Relaxed structures: amorphous Zn50Ge26In13Sn11 oxide

A learned potential made each cell by melting and quenching, and DFT then relaxed it at 0 K.

A cell of the glass, with its volume free (Ge11In6O60Sn4Zn21), relaxed in r2SCAN+rVV10:
102
Lattice="10.9209 0 0 0 10.9209 0 0 0 10.9209" pbc="T T T"
Zn 4.685 4.293 0.237
O 8.026 8.885 0.173
Zn 6.18 9.554 0.265
Ge 1.22 4.956 0.495
O 5.053 8.09 0.733
Ge 4.66 1.212 0.784
Zn 9.333 7.207 0.845
Zn 1.983 7.886 0.768
O 2.886 4.802 1.046
O 1.591 9.746 1.025
O 0.467 6.467 1.106
O 6.148 0.326 1.215
Zn 1.776 2.218 1.299
O 8.359 3.283 1.286
O 0.441 3.621 1.331
O 9.379 0.12 1.386
O 5.561 5.262 1.754
Zn 6.342 7.173 1.786
O 8.053 6.298 1.893
O 3.483 1.677 2.002
In 7.781 1.39 2.064
Zn 0.107 10.299 2.307
O 2.697 7.275 2.539
O 10.036 8.351 2.464
Zn 3.802 5.539 2.631
O 0.841 1.19 2.747
Sn 7.424 4.544 2.668
O 6.436 2.774 2.936
Zn 0.585 6.925 2.977
O 7.029 8.596 3.133
O 4.045 10.073 3.077
In 10.588 2.9 3.249
Ge 8.677 8.357 3.64
Ge 3.107 8.672 3.555
O 9.155 4.335 3.744
In 2.573 0.639 3.818
O 9.072 1.463 3.772
O 1.512 9.445 3.827
O 6.635 5.474 4.341
Zn 5.69 9.523 4.281
Zn 5.8 1.823 4.382
O 6.854 0.15 4.506
O 3.744 5.04 4.499
O 0.832 3.9 4.644
O 9.408 9.732 4.668
O 0.704 6.773 4.837
O 8.912 7.137 4.846
O 4.256 8.153 4.779
Ge 8.531 0.362 5.038
O 4.129 1.236 5.01
Zn 0.259 8.688 5.233
Ge 5.307 4.812 5.266
In 10.056 5.323 5.351
O 1.407 1.001 5.559
Zn 2.057 5.331 5.603
O 5.689 3.214 5.891
Zn 7.436 6.655 6.035
Zn 0.982 2.817 6.384
O 6.467 8.404 6.469
O 8.731 0.971 6.62
Zn 4.514 7.509 6.565
O 5.569 5.821 6.692
O 1.318 9.391 6.665
Sn 4.174 2.094 6.799
O 0.42 4.644 6.991
O 2.888 3.558 7.052
O 8.796 5.588 7.097
O 2.742 6.504 7.12
Ge 1.473 0.198 7.178
O 3.119 0.626 7.688
O 5.614 1.085 7.696
O 0.391 1.427 7.803
O 8.677 8.836 7.983
O 0.157 7.32 8.09
Sn 2.04 8.121 8.146
In 7.521 1.568 8.154
O 4.056 8.625 8.163
Ge 6.933 8.569 8.162
Zn 6.258 5.091 8.387
Zn 2.795 4.937 8.455
Sn 10.252 5.188 8.535
Zn 4.57 10.544 8.574
O 7.099 3.48 8.837
O 6.549 7.051 8.992
Ge 9.813 8.075 9.041
O 1.656 9.98 8.991
O 6.335 9.877 9.174
O 4.504 5.199 9.423
Zn 10.633 1.847 9.515
O 9.755 3.524 9.458
O 8.769 0.81 9.747
O 1.17 4.905 9.657
In 4.595 7.255 9.84
O 9.387 6.563 9.88
O 2.497 7.367 9.975
O 10.398 9.296 10.176
Zn 8.081 3.503 10.414
Ge 2.038 10.689 10.534
O 1.236 1.31 10.606
O 3.836 10.913 10.582
O 5.133 2.527 10.719
Ge 9.023 10.29 10.759

A cell of the glass, with its volume free (Ge11In4O58Sn5Zn20), relaxed in r2SCAN+rVV10:
98
Lattice="10.6437 0 0 0 10.6437 0 0 0 10.6437" pbc="T T T"
Zn 9.328 9.755 0.05
O 7.582 5.778 0.05
O 1.993 6.736 0.055
Zn 6.455 1.044 0.321
Zn 3.469 1.237 0.287
O 10.076 7.949 0.299
In 9.041 3.001 0.678
Zn 4.571 3.781 0.808
O 3.849 8.803 0.857
Ge 5.596 8.533 0.979
Zn 1.131 5.26 1.127
O 6.526 9.944 1.542
O 2.798 4.277 1.664
Zn 0.594 0.34 1.751
O 2.45 1.077 1.923
O 5.066 1.964 1.864
Sn 7.262 5.788 2.008
O 1.276 8.945 2.009
O 9.437 9.9 2.044
O 10.543 2.297 2.054
O 5.84 7.252 2.091
Zn 10.207 7.805 2.311
Ge 2.918 8.572 2.348
O 7.79 1.438 2.356
O 5.638 4.6 2.362
Zn 1.746 2.854 2.452
O 8.124 3.976 2.45
Ge 7.882 10.361 2.696
O 0.409 6.012 2.789
O 8.434 7.131 2.867
Sn 6.409 2.765 3.222
Zn 3.899 0.799 3.251
O 3.211 7.088 3.261
In 3.824 4.987 3.513
O 3.856 9.475 3.533
Zn 9.468 2.682 3.7
O 2.004 4.116 4.205
O 7.75 9.793 4.304
Ge 0.617 5.281 4.389
Zn 7.626 7.78 4.509
O 5.515 0.936 4.557
O 5.048 3.53 4.578
O 10.465 1.164 4.722
Ge 4.108 7.863 4.75
O 7.772 2.63 4.8
O 10.217 3.995 4.947
O 2.779 1.483 4.957
O 5.785 8.23 5.123
O 4.206 6.127 5.264
Zn 1.142 2.615 5.472
O 9.954 8.918 5.498
Zn 6.196 10.059 5.53
O 0.858 6.449 5.678
O 8.415 6.57 5.785
O 2.966 8.668 5.836
Sn 4.527 2.101 5.899
Ge 10.017 10.607 5.909
Zn 2.382 10.503 6.045
Ge 7.859 2.103 6.471
O 8.473 0.459 6.698
Sn 10.003 7.339 6.73
Zn 7.959 5.108 6.875
Zn 4.661 5.304 6.888
O 0.707 0.056 7.076
O 6.232 2.133 7.147
O 3.76 3.52 7.099
O 3.883 0.605 7.167
Zn 2.368 7.684 7.323
O 1.22 2.956 7.429
O 8.718 3.338 7.36
O 5.915 9.624 7.667
O 6.311 5.039 7.918
O 9.708 5.597 7.988
O 3.574 6.414 8.12
O 0.638 7.813 8.198
O 8.38 7.96 8.314
Ge 4.356 10.22 8.503
Ge 2.878 2.986 8.565
Sn 10.47 3.822 8.563
O 3.035 9.117 8.743
Zn 0.591 0.879 8.827
Ge 7.181 9.129 8.815
Zn 6.203 3.221 8.856
O 2.372 1.487 9.33
O 2.055 4.405 9.347
Zn 6.096 6.14 9.488
O 10.012 2.204 9.579
O 4.39 3.002 9.647
Ge 3.105 5.829 9.693
In 9.293 6.512 9.816
O 7.837 10.429 9.759
O 4.911 0.21 10.031
O 6.136 8.138 9.95
In 1.39 8.624 10.071
O 7.159 2.745 10.45
O 0.489 10.427 10.428
O 10.249 4.708 10.551
O 4.591 5.619 10.556

A cell of the glass, with its volume free (Ge10In6O60Sn5Zn21), relaxed in r2SCAN+rVV10:
102
Lattice="10.8794 0 0 0 10.8794 0 0 0 10.8794" pbc="T T T"
O 5.001 8.269 0.002
O 4.644 4.919 0.112
O 5.7 2.255 0.236
Zn 6.576 5.44 0.176
O 7.605 6.965 0.367
Ge 6.295 0.41 0.482
O 10.497 7.146 0.473
Zn 1.26 6.172 0.584
O 4.625 10.82 0.797
O 1.026 1.454 0.904
O 2.004 4.361 0.971
O 1.936 9.558 0.977
O 9.956 10.27 1.05
O 7.749 1.169 1.247
O 2.93 6.807 1.424
O 6.936 9.706 1.464
Zn 6.984 2.81 1.734
Zn 9.032 4.916 1.81
O 7.042 4.652 1.891
Zn 5.272 8.899 1.905
Zn 3.67 5.096 1.976
Zn 0.761 10.792 2.074
In 0.993 3.13 2.207
O 9.798 3.074 2.203
Zn 8.544 10.202 2.448
Zn 2.552 8.418 2.575
O 4.12 9.235 3.277
O 4.718 4.321 3.395
O 2.245 2.147 3.466
O 8.969 5.584 3.584
Ge 9.221 2.298 3.715
O 9.118 8.651 3.702
O 9.395 0.56 3.793
O 7.502 2.724 3.795
O 1.112 10.41 3.909
O 2.04 4.841 3.995
In 6.715 4.85 4.024
O 1.36 7.604 3.996
O 6.752 7.017 4.286
Ge 8.544 7.112 4.314
Zn 4.886 10.635 4.307
Zn 0.025 8.952 4.514
Sn 3.412 3.374 4.604
O 6.741 0.191 4.736
O 10.511 2.866 4.779
Ge 2.053 6.33 4.948
O 4.579 1.737 4.954
In 1.067 1.23 5.056
O 3.712 6.592 5.528
Zn 8.433 10.445 5.486
Sn 6.502 1.972 5.718
Zn 6.161 7.968 5.93
O 4.854 9.374 5.88
O 6.964 3.95 5.971
O 8.976 6.828 5.991
O 2.053 2.806 6.138
Zn 0.384 4.041 6.238
O 10.008 9.435 6.247
O 4.272 4.021 6.415
O 1.147 5.873 6.435
O 8.248 1.296 6.613
O 2.596 0.127 6.731
Ge 4.438 5.688 6.902
O 2.191 8.486 6.945
O 0.044 1.096 6.973
O 7.399 9.148 7.043
Ge 3.603 9.543 7.019
O 6.019 6.376 7.094
In 3.569 1.946 7.416
O 5.583 1.369 7.473
O 9.791 3.723 7.48
In 0.699 10.059 7.511
Ge 9.518 1.966 7.614
Zn 7.487 4.983 7.568
Sn 9.021 8.048 7.584
Zn 6.314 10.515 8.018
Sn 1.657 6.899 8.196
O 3.537 6.084 8.386
O 0.064 8.128 8.376
O 8.74 6.226 8.55
O 4.479 9.614 8.545
O 3.767 3.162 9.098
O 9.194 1.951 9.338
O 0.981 2.73 9.29
O 6.606 4.328 9.297
O 2.786 0.538 9.531
Zn 10.216 3.916 9.451
O 1.006 5.496 9.464
O 0.213 10.747 9.469
O 8.866 8.521 9.657
O 2.318 8.079 9.781
Zn 2.273 4.077 9.885
O 7.025 10.672 9.851
Ge 5.231 3.494 9.969
Ge 1.256 1.207 10.073
Ge 9.075 6.664 10.29
Zn 3.891 6.742 10.429
Sn 3.507 9.697 10.415
Zn 9.05 0.572 10.634
Zn 7.055 8.717 10.559
In 0.168 8.98 10.625
O 9.322 4.914 10.805

A cell of the glass, with its volume free (Ge11In6O60Sn4Zn21), relaxed in r2SCAN+rVV10:
102
Lattice="10.8692 0 0 0 10.8692 0 0 0 10.8692" pbc="T T T"
O 10.115 7.312 0.082
Zn 3.922 0.359 0.201
Zn 4.196 4.667 0.216
O 10.423 1.222 0.31
O 9.422 4.796 0.376
O 6.681 8.343 0.454
Ge 10.867 5.837 0.762
Ge 0.386 8.751 0.817
O 2.391 1.321 0.865
O 1.547 7.401 1.041
O 5.967 4.559 1.176
O 9.577 9.439 1.237
Zn 8.408 7.875 1.26
O 8.255 2.616 1.397
O 5.229 10.581 1.528
Zn 0.78 0.662 1.725
Sn 7.872 4.548 1.71
O 4.098 7.91 1.74
Ge 5.56 8.803 1.715
O 3.36 4.289 1.995
O 1.204 9.647 2.168
Zn 2.859 2.415 2.331
O 0.107 5.63 2.516
O 8.186 6.42 2.515
Zn 8.837 1.578 2.831
Zn 2.581 8.292 2.897
Zn 1.846 4.975 3.046
In 5.186 4.093 3.123
O 6.275 9.019 3.312
O 10.64 0.764 3.388
O 4.555 2.064 3.412
Sn 5.461 0.301 3.455
O 7.53 0.403 3.62
O 7.254 4.009 3.603
O 1.516 2.988 3.721
Zn 0.001 9.698 3.771
O 3.759 10.117 3.848
O 5.422 6.176 3.856
Zn 9.921 6.549 3.916
O 2.602 6.58 3.99
O 9.42 8.497 3.954
O 9.537 2.896 4.253
Zn 7.197 6.528 4.407
Sn 7.831 9.501 4.594
Ge 0.197 1.947 4.747
O 1.594 8.965 4.703
Ge 4.03 6.137 4.892
O 3.996 4.38 5.013
Ge 8.237 3.733 5.155
O 8.7 5.492 5.212
Ge 2.67 10.284 5.214
O 1.945 0.993 5.256
O 5.748 0.111 5.529
O 0.322 6.443 5.498
In 2.77 2.901 5.629
O 6.864 8.048 5.655
O 6.774 2.926 5.8
O 10.226 0.933 6.015
O 0.712 3.184 6.124
Zn 5.307 9.173 6.448
O 8.424 9.926 6.412
Ge 5.919 1.601 6.495
O 3.92 6.947 6.454
In 1.731 7.64 6.45
Sn 10.633 5.016 6.718
O 3.396 9.645 6.689
O 4.296 2.187 6.877
O 9.07 3.659 6.889
O 0.64 9.552 7.054
Ge 9.942 10.315 7.186
Zn 10.278 2.231 7.578
O 1.624 5.084 7.635
Zn 7.775 7.945 7.59
O 6.994 6.067 7.903
O 6.574 0.973 7.961
O 5.923 8.594 8.181
O 9.828 5.863 8.323
In 5.092 6.637 8.294
O 9.834 0.621 8.516
Zn 8.157 4.701 8.472
O 1.748 7.68 8.554
O 9.256 8.891 8.558
O 2.325 0.897 8.736
In 2.231 9.735 8.659
Zn 3.817 2.082 8.769
Zn 10.652 7.549 8.912
O 0.28 3.116 9.18
Ge 1.599 4.337 9.218
O 7.871 3.008 9.501
Ge 6.783 1.628 9.607
O 3.181 3.696 9.588
Zn 5.971 9.544 9.821
Zn 1.103 1.435 10.04
O 4.158 6.272 10.008
O 3.902 9.515 10.08
O 5.132 1.798 10.188
O 0.662 9.698 10.225
In 9.353 10.424 10.229
O 7.323 0.098 10.312
Zn 9.508 2.864 10.706
O 1.313 5.108 10.764
Zn 3.204 7.697 10.815

A cell of the glass, with its volume free (Ge11In4O58Sn5Zn20), relaxed in r2SCAN+rVV10:
98
Lattice="10.5999 0 0 0 10.5999 0 0 0 10.5999" pbc="T T T"
O 4.255 9.914 0.023
O 3.45 6.438 0.223
Ge 2.075 7.679 0.204
O 1.068 9.491 0.157
O 0.455 6.98 0.321
O 9.497 4.648 0.524
Zn 3.296 3.115 0.564
Sn 1.016 0.741 0.738
Zn 9.838 8.61 0.705
Ge 6.325 1.546 0.812
O 7.911 8.07 0.911
O 7.377 2.868 1.334
Zn 10.236 3.027 1.373
O 6.786 5.579 1.401
O 1.689 3.414 1.672
Ge 3.635 9.759 1.656
O 2.715 8.253 1.797
O 2.571 0.513 2.172
O 10.288 0.991 2.227
O 4.213 4.337 2.171
Zn 9.77 5.489 2.245
O 5.75 1.065 2.426
Ge 7.348 7.476 2.445
O 10.352 8.831 2.624
Ge 5.685 5.141 2.719
O 4.812 9.325 2.88
O 0.927 6.057 2.965
O 9.56 3.673 3.066
Sn 2.379 4.658 3.091
O 5.766 6.9 3.181
O 7.503 9.13 3.327
Zn 7.822 2.84 3.379
O 8.59 6.587 3.368
Ge 6.248 10.376 3.505
Sn 9.556 10.362 3.681
Zn 2.107 1.354 3.864
Zn 3.921 7.752 3.875
O 6.591 4.285 3.956
O 7.897 0.916 4.078
Sn 0.423 7.636 4.139
O 3.451 5.801 4.332
O 1.869 3.271 4.47
O 2.171 8.49 4.633
Zn 10.527 3.246 4.675
O 0.229 1.064 4.912
O 5.549 10.277 5.111
In 7.992 5.414 5.207
O 9.936 9.037 5.176
O 3.201 1.043 5.446
O 10.241 6.155 5.436
O 8.967 3.568 5.661
O 4.598 7.451 5.762
Zn 7.857 1.004 6.174
Ge 3.74 5.947 6.204
Zn 2.56 9.514 6.177
O 6.155 1.861 6.32
Zn 2.822 2.967 6.3
O 7.541 7.184 6.326
Ge 4.701 0.817 6.388
O 4.195 4.258 6.502
In 6.071 8.735 6.51
Ge 0.326 1.054 6.728
O 2.063 6.126 6.741
Zn 9.008 8.485 6.817
O 7.031 4.669 7.006
Ge 0.376 6.054 7.043
O 7.709 9.882 6.984
O 1.206 2.494 7.194
O 4.242 9.851 7.254
O 1.116 10.208 7.298
O 9.349 1.407 7.437
Zn 8.819 3.606 7.587
O 4.153 1.838 7.833
In 5.733 3.28 7.853
O 10.324 7.464 7.894
O 4.326 6.401 8.025
O 10.486 4.734 8.136
In 6.602 6.344 8.129
O 6.085 8.3 8.737
Zn 0.523 9.104 8.804
Zn 4.197 8.591 8.962
Zn 1.149 3.008 9.083
O 7.665 2.952 9.078
O 2.355 8.135 9.098
Zn 8.805 1.003 9.408
O 2.766 4.122 9.439
O 8.088 5.996 9.448
Zn 3.938 0.871 9.472
O 5.55 4.723 9.544
Ge 3.88 5.438 9.459
O 9.312 9.602 9.574
Zn 10 5.977 9.681
Zn 7.419 9.106 9.851
O 2.294 1.613 10.12
O 10.351 1.987 10.251
O 7.198 0.392 10.471
Sn 7.547 4.401 10.545
O 4.948 2.208 10.592

A cell of the glass, with its volume free (Ge10In6O57Sn4Zn20), relaxed in r2SCAN+rVV10:
97
Lattice="10.5824 0 0 0 10.5824 0 0 0 10.5824" pbc="T T T"
O 5.073 9.188 0.127
O 9.575 1.127 0.229
O 7.58 3.324 0.44
In 3.752 0.31 0.531
O 4.605 3.822 0.505
Zn 0.678 10.548 0.476
Zn 5.385 5.513 0.632
Ge 10.575 7.256 0.599
O 1.879 1.394 0.918
O 3.555 6.48 0.926
O 0.87 8.697 1.012
Zn 6.708 10.172 1.082
O 10.152 3.497 1.233
Ge 2.401 5.238 1.32
O 9.016 6.819 1.288
O 6.296 6.965 1.341
Sn 5.831 2.615 1.518
Ge 8.865 2.217 1.551
O 0.83 6.084 1.674
Zn 4.607 7.975 1.788
O 7.335 1.308 1.969
O 3.353 9.535 2.276
O 4.461 1.349 2.382
In 9.58 5.097 2.556
O 7.311 9.173 2.633
Zn 1.273 2.089 2.652
Zn 1.553 8.74 2.802
O 9.9 1.327 2.867
O 2.629 4.53 2.914
O 5.715 4.08 2.958
O 8.446 3.294 3.141
Zn 7.043 7.386 3.271
Zn 8.749 10.104 3.366
Ge 3.787 0.197 3.522
O -0.001 9.58 3.624
O 5.005 7.195 3.703
O 8.1 5.837 3.908
O 2.227 0.895 3.96
O 0.395 3.36 3.956
In 4.299 5.272 4.063
Ge 9.439 2.276 4.443
In 7.009 3.961 4.61
O 0.285 6.131 4.695
O 2.254 8.587 4.651
O 4.811 10.133 4.732
O 8.1 0.878 4.808
Sn 1.558 4.423 5.172
Sn 1.018 10.334 5.197
O 3.379 3.602 5.35
Zn 4.951 8.245 5.346
O 2.712 6.122 5.428
Zn 9.149 5.609 5.546
Zn 6.208 0.541 5.597
O 5.893 2.43 5.578
Ge 1.277 7.392 5.585
O 7.015 8.42 5.575
O 8.842 3.526 5.706
O 10.413 1.349 5.791
O 5.743 5.156 5.939
O 0.138 8.738 6.131
Zn 8.7 0.424 6.561
O 2.308 0.156 6.661
Sn 4.795 3.488 6.82
O 0.661 4.334 6.933
O 8.77 6.589 7.115
Ge 7.841 8.102 7.053
O 4.395 7.754 7.186
Zn 3.085 6.327 7.445
O 1.326 7.006 7.413
O 5.939 0.045 7.495
Zn 10.079 2.802 7.45
Zn 5.818 6.171 7.749
O 8.81 9.439 7.684
Ge 2.386 1.072 8.108
O 3.723 2.299 8.135
Zn 10.369 5.662 8.136
Zn 0.264 8.551 8.102
O 4.197 4.975 8.155
O 8.5 1.347 8.319
O 6.449 3.264 8.282
O 6.71 7.855 8.433
O 1.007 2.032 8.622
In 4.886 9.227 8.579
Zn 6.342 1.39 8.751
O 9.304 4.091 8.846
O 0.166 10.064 9.233
O 3.068 10.412 9.192
Ge 9.069 0.028 9.375
Ge 7.636 4.02 9.365
Zn 3.534 3.701 9.517
O 10.193 7.12 9.488
O 6.836 5.583 9.557
O 8.042 9.536 10.328
Zn 0.68 2.834 10.359
O 1.96 4.357 10.437
In 7.579 7.469 10.395
O 5.584 1.251 10.534
